Relaxed surfaces of HgPt (P4/mmm)

Miller indices refer to the conventional cell with roughly a = 3.0 Å, c = 3.9 Å. A slab's termination, or an adsorbate's site, needn't be the most stable one. Unless it was free, the lattice is the bulk crystal's, which may come from another functional.

A (101) slab (4 Hg and 4 Pt atoms), relaxed in r2SCAN:
8
Lattice="3.0015 0 0 0 4.9257 0 0 0 21.3597" pbc="T T F"
Hg 0 2.887 6.845
Pt 1.501 0.377 7.254
Hg 0 1.275 9.465
Pt 1.501 3.694 9.546
Pt 1.501 1.938 11.814
Hg 0 4.357 11.895
Pt 1.501 0.329 14.106
Hg 0 2.745 14.515

A (101) slab with H added as an adsorbate (1 H, 16 Hg and 16 Pt atoms), relaxed in r2SCAN with the first 16 atoms held:
33
Lattice="6.0031 4.9257 0 -6.0031 4.9257 0 0 0 21.3597" pbc="T T F"
Hg -3.002 2.887 5.595
Hg 0 2.887 5.595
Hg 3.002 2.887 5.595
Hg 0 7.813 5.595
Pt -4.502 5.303 6.004
Pt -1.501 5.303 6.004
Pt 1.501 5.303 6.004
Pt 4.502 5.303 6.004
Hg 0 1.275 8.215
Hg -3.002 6.2 8.215
Hg 0 6.2 8.215
Hg 3.002 6.2 8.215
Pt -4.502 3.694 8.296
Pt -1.501 3.694 8.296
Pt 1.501 3.694 8.296
Pt 4.502 3.694 8.296
Pt -1.493 1.93 10.572
Pt 1.493 1.93 10.572
Hg -2.966 4.337 10.627
Hg 2.966 4.337 10.627
Pt -1.483 6.879 10.554
Pt 1.483 6.879 10.554
Hg 0 4.359 10.694
Hg 0 9.305 10.699
Pt -4.275 5.273 12.856
Pt 4.275 5.273 12.856
Pt -1.486 5.365 12.908
Pt 1.486 5.365 12.908
Hg 0 2.511 13.238
Hg -2.973 2.835 13.404
Hg 2.973 2.835 13.404
Hg 0 7.937 13.364
H 0 5.223 13.78

A (101) slab with H added as an adsorbate (1 H, 16 Hg and 16 Pt atoms), relaxed in r2SCAN with the first 16 atoms held:
33
Lattice="6.0031 4.9257 0 -6.0031 4.9257 0 0 0 21.3597" pbc="T T F"
Hg -3.002 2.887 5.595
Hg 0 2.887 5.595
Hg 3.002 2.887 5.595
Hg 0 7.813 5.595
Pt -4.502 5.303 6.004
Pt -1.501 5.303 6.004
Pt 1.501 5.303 6.004
Pt 4.502 5.303 6.004
Hg 0 1.275 8.215
Hg -3.002 6.2 8.215
Hg 0 6.2 8.215
Hg 3.002 6.2 8.215
Pt -4.502 3.694 8.296
Pt -1.501 3.694 8.296
Pt 1.501 3.694 8.296
Pt 4.502 3.694 8.296
Pt -1.501 1.859 10.587
Pt 1.515 1.924 10.58
Hg -2.992 4.31 10.637
Hg -0.009 4.31 10.637
Pt -1.501 6.848 10.567
Pt 1.486 6.85 10.58
Hg 3.011 4.357 10.661
Hg -0.009 9.282 10.661
Pt -1.501 5.233 12.842
Pt -4.447 5.226 12.854
Pt 1.446 5.226 12.854
Pt 4.502 5.184 13.003
Hg -2.995 2.701 13.279
Hg -0.006 2.701 13.279
Hg 2.982 2.715 13.251
Hg 0.019 7.641 13.251
H 4.502 5.008 14.556

A (101) slab with S added as an adsorbate (16 Hg, 16 Pt and 1 S atoms), relaxed in r2SCAN with the first 16 atoms held:
33
Lattice="6.0031 4.9257 0 -6.0031 4.9257 0 0 0 21.3597" pbc="T T F"
Hg -3.002 2.887 5.595
Hg 0 2.887 5.595
Hg 3.002 2.887 5.595
Hg 0 7.813 5.595
Pt -4.502 5.303 6.004
Pt -1.501 5.303 6.004
Pt 1.501 5.303 6.004
Pt 4.502 5.303 6.004
Hg 0 1.275 8.215
Hg -3.002 6.2 8.215
Hg 0 6.2 8.215
Hg 3.002 6.2 8.215
Pt -4.502 3.694 8.296
Pt -1.501 3.694 8.296
Pt 1.501 3.694 8.296
Pt 4.502 3.694 8.296
Pt -1.478 6.864 10.547
Pt 1.478 6.864 10.547
Pt -1.507 1.947 10.555
Pt 1.507 1.947 10.555
Hg -3.01 4.354 10.619
Hg 3.01 4.354 10.619
Hg 0 9.307 10.673
Hg 0 4.309 10.876
Pt -4.473 5.338 12.878
Pt 4.473 5.338 12.878
Pt -1.754 5.399 12.897
Pt 1.754 5.399 12.897
Hg 0 7.526 13.168
Hg -2.904 2.883 13.348
Hg 2.904 2.883 13.348
Hg 0 3.639 14.108
S 0 0.972 14.441

A (101) slab with S added as an adsorbate (16 Hg, 16 Pt and 1 S atoms), relaxed in r2SCAN with the first 16 atoms held:
33
Lattice="6.0031 4.9257 0 -6.0031 4.9257 0 0 0 21.3597" pbc="T T F"
Hg -3.002 2.887 5.595
Hg 0 2.887 5.595
Hg 3.002 2.887 5.595
Hg 0 7.813 5.595
Pt -4.502 5.303 6.004
Pt -1.501 5.303 6.004
Pt 1.501 5.303 6.004
Pt 4.502 5.303 6.004
Hg 0 1.275 8.215
Hg -3.002 6.2 8.215
Hg 0 6.2 8.215
Hg 3.002 6.2 8.215
Pt -4.502 3.694 8.296
Pt -1.501 3.694 8.296
Pt 1.501 3.694 8.296
Pt 4.502 3.694 8.296
Pt -1.515 1.91 10.577
Pt 1.515 1.91 10.577
Hg -3.05 4.346 10.595
Hg 3.05 4.346 10.595
Pt -1.49 6.837 10.583
Pt 1.49 6.837 10.583
Hg 0 4.353 10.656
Hg 0 9.212 10.788
Pt -1.683 5.158 12.846
Pt 1.683 5.158 12.846
Pt -4.503 5.333 12.971
Pt 4.503 5.333 12.971
Hg -3.099 2.749 13.193
Hg 3.099 2.749 13.193
Hg 0 2.889 13.26
Hg 0 7.007 13.898
S 0 9.479 14.53

A (101) slab (16 Hg and 16 Pt atoms), relaxed in r2SCAN with the first 16 atoms held:
32
Lattice="6.0031 4.9257 0 -6.0031 4.9257 0 0 0 21.3597" pbc="T T F"
Hg -3.002 2.887 5.595
Hg 0 2.887 5.595
Hg 3.002 2.887 5.595
Hg 0 7.813 5.595
Pt -4.502 5.303 6.004
Pt -1.501 5.303 6.004
Pt 1.501 5.303 6.004
Pt 4.502 5.303 6.004
Hg 0 1.275 8.215
Hg -3.002 6.2 8.215
Hg 0 6.2 8.215
Hg 3.002 6.2 8.215
Pt -4.502 3.694 8.296
Pt -1.501 3.694 8.296
Pt 1.501 3.694 8.296
Pt 4.502 3.694 8.296
Pt -1.499 6.874 10.536
Pt 1.499 6.874 10.536
Pt -1.478 2.018 10.572
Pt 1.478 2.018 10.572
Hg -3.003 4.373 10.648
Hg 3.003 4.373 10.648
Hg 0 9.296 10.589
Hg 0 4.385 11.015
Pt -4.632 5.329 12.779
Pt 4.632 5.329 12.779
Pt -1.885 5.628 12.895
Pt 1.885 5.628 12.895
Hg 0 7.746 13.222
Hg -2.565 2.931 13.417
Hg 2.565 2.931 13.417
Hg 0 4.249 14.324
